Relaxed surfaces of Ba3SiO (Pnma)

Miller indices refer to the conventional cell with roughly a = 7.6 Å, b = 10.7 Å, c = 7.5 Å. A slab's termination, or an adsorbate's site, needn't be the most stable one. Unless it was free, the lattice is the bulk crystal's, which may come from another functional.

A (301) slab (60 Ba, 20 O and 20 Si atoms), relaxed in r2SCAN+rVV10 with the first 40 atoms held:
100
Lattice="10.689 0 0 0 23.7535 0 0 0 28.6065" pbc="T T F"
Ba 5.749 15.236 12.166
Ba 10.285 15.236 12.166
Si 8.017 9.467 12.253
Si 8.017 21.48 12.299
Si 2.672 9.457 12.731
Si 2.672 21.198 12.686
Ba 0.404 3.688 12.818
Ba 4.94 3.688 12.818
Ba 2.672 0.661 13.409
Ba 5.749 7.408 13.528
Ba 10.285 7.408 13.528
Ba 8.017 12.467 13.62
O 0 1.142 13.688
O 5.345 1.142 13.688
O 0 13.018 13.688
O 5.345 13.018 13.688
Ba 2.672 13.57 13.756
Ba 0.404 18.629 13.849
Ba 4.94 18.629 13.849
Ba 8.017 1.622 13.968
Si 8.017 16.58 14.646
Ba 5.749 22.349 14.559
Ba 10.285 22.349 14.559
Si 8.017 4.839 14.691
Si 2.672 4.557 15.078
Si 2.672 16.57 15.124
Ba 0.404 10.801 15.211
Ba 4.94 10.801 15.211
Ba 2.672 7.774 15.802
Ba 5.749 14.521 15.921
Ba 10.285 14.521 15.921
Ba 8.017 19.58 16.013
O 0 8.255 16.081
O 5.345 8.255 16.081
O 0 20.131 16.081
O 5.345 20.131 16.081
Ba 2.672 20.683 16.149
Ba 0.404 1.988 16.241
Ba 4.94 1.988 16.241
Ba 8.017 8.735 16.361
Si 2.672 6.985 8.371
Ba 2.672 10.353 8.41
Ba 0.088 13.357 8.362
Ba 5.257 13.357 8.362
Ba 8.017 22.881 8.839
Ba 2.672 23.203 8.94
Ba 0.402 4.332 8.977
Ba 4.942 4.332 8.977
O 0.098 10.895 8.984
O 5.247 10.895 8.984
Ba 8.017 10.771 9.189
O 0.065 22.565 9.243
O 5.28 22.565 9.243
Ba 5.373 8.151 9.71
Ba 10.661 8.151 9.71
Si 8.017 2.505 10.095
Si 8.017 13.769 10.22
Si 2.672 13.941 10.358
Si 2.672 2.456 10.49
Ba 0.179 20.46 10.532
Ba 5.165 20.46 10.532
Ba 2.672 17.26 10.961
Ba 5.619 0.519 11.084
Ba 10.414 0.519 11.084
O 0.001 5.922 11.189
O 5.344 5.922 11.189
Ba 8.017 5.451 11.35
Ba 2.672 6.298 11.526
Ba 0.371 11.493 11.518
Ba 4.973 11.493 11.518
O 0.05 17.77 11.48
O 5.294 17.77 11.48
Ba 8.017 18.069 11.486
Ba 5.626 5.65 16.831
Ba 10.407 5.65 16.831
Si 8.017 23.683 16.864
Si 2.672 23.661 17.115
Si 8.017 12.039 17.194
Si 2.672 11.867 17.547
Ba 0.162 17.973 17.704
Ba 5.182 17.973 17.704
Ba 2.672 15.166 18.117
Ba 8.017 2.972 18.373
O 5.428 15.261 18.409
O 10.605 15.261 18.409
Ba 5.786 21.83 18.364
Ba 10.247 21.83 18.364
Ba 2.672 3.448 18.508
O 5.406 3.667 18.513
O 10.627 3.667 18.513
Ba 0.346 8.946 18.677
Ba 4.998 8.946 18.677
Ba 8.017 15.914 19.018
Si 8.017 6.768 19.111
Si 8.017 19.14 19.083
Si 2.672 6.698 19.17
Ba 5.555 12.937 19.248
Ba 10.478 12.937 19.248
Ba 5.454 5.2 20.473
Ba 10.579 5.2 20.473

A (312) slab (72 Ba, 24 O and 24 Si atoms), relaxed in r2SCAN+rVV10 with the first 47 atoms held:
120
Lattice="15.0975 0 0 3.6921 19.577 0 0 0 29.2241" pbc="T T F"
Ba 1.388 6.268 12.23
Si 5.857 6.358 12.365
Ba 9.452 6.767 12.363
Ba 11.613 15.656 12.492
O 5.661 17.847 12.732
O 13.209 17.847 12.732
Ba 11.114 0.461 12.973
Ba 13.274 9.35 13.102
Si 16.87 9.759 13.1
Ba 6.241 9.85 13.235
Si 9.55 9.893 13.472
Ba 18.539 19.264 13.454
Ba 11.102 19.329 13.636
Ba 3.564 0.261 13.675
O 5.733 1.902 13.76
O 13.282 1.902 13.76
Ba 7.902 3.543 13.845
Ba 4.056 4.052 13.885
Si 5.609 13.488 14.049
Ba 11.717 4.117 14.066
Ba 8.918 13.531 14.285
Si 13.386 13.621 14.421
Ba 16.982 14.031 14.418
Ba 15.45 3.343 14.548
O 1.949 5.533 14.788
O 9.498 5.533 14.788
Ba 3.546 7.724 15.028
Ba 5.706 16.613 15.158
Si 9.302 17.023 15.155
Ba 13.771 17.113 15.291
Ba 7.279 6.95 15.509
Si 17.08 17.156 15.527
Ba 14.94 7.015 15.691
Ba 11.094 7.524 15.731
O 5.714 9.165 15.816
O 13.263 9.165 15.816
Ba 15.432 10.806 15.901
Ba 11.586 11.315 15.94
Si 9.446 1.174 16.104
Ba 4.149 11.38 16.122
Ba 12.755 1.217 16.341
Si 2.126 1.308 16.476
Ba 5.722 1.717 16.474
Ba 7.882 10.606 16.603
O 9.479 12.797 16.843
O 17.028 12.797 16.843
Ba 11.076 14.988 17.084
Ba 6.889 1.514 8.035
Ba 12.885 11.96 8.219
Ba 12.147 1.18 8.345
Si 9.713 11.484 8.725
O 13.086 3.347 8.897
O 5.735 3.394 8.875
Ba 14.938 5.089 8.933
Ba 9.863 14.977 9.082
Ba 3.602 4.694 9.352
Ba 11.111 4.84 9.451
Ba 7.645 9.085 9.458
Ba 7.418 5.177 9.633
Ba 11.334 8.731 9.676
O 1.863 6.762 9.783
O 9.351 7.03 9.794
Si 13.02 14.754 9.764
Ba 15.281 8.877 9.972
Ba 12.705 18.325 10.19
Si 9.406 18.538 10.238
Ba 5.666 19.215 10.207
Ba 3.991 8.422 10.532
O 13.311 10.55 10.526
Si 17.231 18.798 10.525
Si 9.235 2.39 10.78
O 5.703 10.422 10.784
Ba 7.431 12.53 10.869
Ba 5.612 2.055 11.175
Ba 13.886 2.539 11.26
Si 2.067 2.747 11.464
Ba 11.155 12.134 11.543
Ba 14.938 12.583 11.54
Ba 3.652 12.115 11.592
Ba 15.384 16.22 11.577
Si 13.191 6.278 11.723
O 9.367 14.216 11.665
Ba 3.933 15.959 11.708
O 17.127 14.203 11.86
Ba 7.881 16.403 12.169
Ba 9.637 4.298 17.123
Si 13.08 4.681 17.101
Ba 14.893 14.33 17.282
Si 5.97 4.764 17.671
Ba 2.536 5.27 17.667
O 5.595 16.496 17.707
Si 1.899 8.67 17.804
Ba 7.423 14.453 17.924
Ba 3.727 14.707 17.918
O 13.347 16.437 17.889
Ba 7.763 18.131 18.04
Ba 11.58 18.428 17.978
Ba 3.948 18.554 17.956
Si 9.716 8.321 18.491
Ba 5.163 8.699 18.479
Ba 13.407 9.098 18.541
O 13.229 0.538 18.803
Ba 15.345 17.984 18.765
Ba 15.094 2.739 18.948
Si 5.506 11.983 18.87
Si 13.213 12.246 18.904
O 5.873 0.475 19.012
Ba 16.976 11.574 19.272
Ba 7.908 2.181 19.532
O 2.057 3.771 19.517
Ba 9.97 12.039 19.473
Ba 3.958 2.451 19.694
O 9.73 4.266 19.767
Ba 11.66 5.821 19.832
Si 9.704 15.899 19.824
Ba 7.941 6.057 20.025
Ba 11.519 1.878 20.125
Ba 12.847 15.553 20.42
Si 13.099 19.144 20.816
Ba 9.927 18.7 21.304
